Relaxed structures from a DFT study of RuO4 adsorbed on bare monoclinic ZrO2(-111)

They can include metastable forms and reference structures, such as a clean host or a free molecule. Learned potentials proposed many of the starting structures, and made any amorphous part.

A slab (O76RuZr36), relaxed in r2SCAN+rVV10 with the first 36 atoms held:
113
Lattice="11.9703 0 0 -4.9808 11.1149 0 0 0 26" pbc="T T F"
O 8.003 3.232 5
O 2.352 6.937 5
O -3.298 10.642 5
O 10.682 0.442 5.446
O 5.032 4.147 5.446
O -0.619 7.852 5.446
O 4.436 0.532 5.537
O -1.214 4.237 5.537
O 5.106 7.942 5.537
O 8.232 0.659 5.926
Zr 9.528 2.347 5.899
O 2.582 4.364 5.926
Zr 3.877 6.052 5.899
O -3.069 8.069 5.926
Zr -1.773 9.757 5.899
O 1.8 2.027 6.142
O 8.12 5.732 6.142
O 2.47 9.437 6.142
Zr 3.832 2.599 6.155
Zr -1.819 6.304 6.155
Zr 4.501 10.009 6.155
Zr 6.307 0.128 6.431
Zr 0.589 0.353 6.428
Zr 0.657 3.833 6.431
Zr 6.909 4.058 6.428
Zr 6.976 7.538 6.431
Zr 1.258 7.763 6.428
O 5.876 2.143 6.948
O 0.226 5.848 6.948
O 6.546 9.553 6.948
O -0.562 2.257 7.149
O 5.758 5.962 7.149
O 0.108 9.667 7.149
O 8.593 3.098 7.498
O 2.943 6.803 7.498
O -2.708 10.508 7.498
O 3.773 2.974 8.133
O -1.871 6.669 8.139
O 4.452 10.367 8.133
O 6.693 0.207 8.506
O 1.051 3.927 8.515
O 7.363 7.629 8.513
O 0.245 0.306 8.737
O 6.561 4.019 8.74
O 0.912 7.71 8.739
Zr 6.217 9.48 9.048
Zr 5.531 2.078 9.056
Zr -0.107 5.772 9.051
O 4.246 0.466 9.169
O -1.399 4.18 9.182
O 4.913 7.889 9.199
Zr -0.271 2.299 9.289
Zr 6.041 6.007 9.317
Zr 0.393 9.704 9.283
Zr 8.618 3.61 9.504
Zr 2.967 7.311 9.514
Zr -2.678 11.025 9.515
O 9.752 1.725 9.609
O 4.094 5.436 9.638
O -1.556 9.132 9.616
Zr 8.452 0.132 9.734
Zr 2.816 3.823 9.777
Zr -2.85 7.543 9.754
O 1.776 1.896 10.078
O 8.11 5.6 10.063
O 2.449 9.297 10.068
O 7.314 1.978 10.255
O 1.647 5.691 10.319
O -4 9.391 10.298
O 4.524 2.888 10.657
O -1.098 6.634 10.675
O 5.241 10.354 10.667
O -0.237 2.841 11.306
O 6.113 6.585 11.32
O 0.427 10.26 11.297
O 8.942 3.662 11.647
O -2.388 11.052 11.648
O 3.274 7.361 11.692
O 8.109 0.086 11.819
O 2.482 3.773 11.892
O -3.195 7.463 11.867
Zr 7.677 2.071 12.33
O 6.529 3.87 12.285
Zr 7.755 5.508 12.301
Zr 1.446 1.853 12.375
Zr 2.007 5.782 12.392
Zr 2.087 9.283 12.357
Zr -3.604 9.484 12.371
O 0.231 0.175 12.629
O 0.878 7.595 12.601
Zr 5.186 10.782 12.634
Zr 4.529 3.293 12.708
Zr -1.158 7.016 12.653
O 5.794 1.549 12.912
Zr -1.182 3.563 12.911
O 0.106 5.266 12.93
Zr 5.076 7.404 12.9
Zr -0.518 10.979 12.909
O 6.458 8.944 12.953
O 9.567 1.677 13.244
O 3.883 5.377 13.32
O -1.74 9.079 13.262
O 3.976 9.266 13.293
O 3.316 1.719 13.355
O -2.368 5.461 13.352
O 0.34 2.66 13.799
O 6.515 6.096 13.832
O 1.001 10.075 13.796
O 5.411 3.851 14.678
O 4.665 7.16 15.011
Ru 5.085 5.457 15.346
O 3.639 5.083 16.136
O 6.251 5.569 16.545
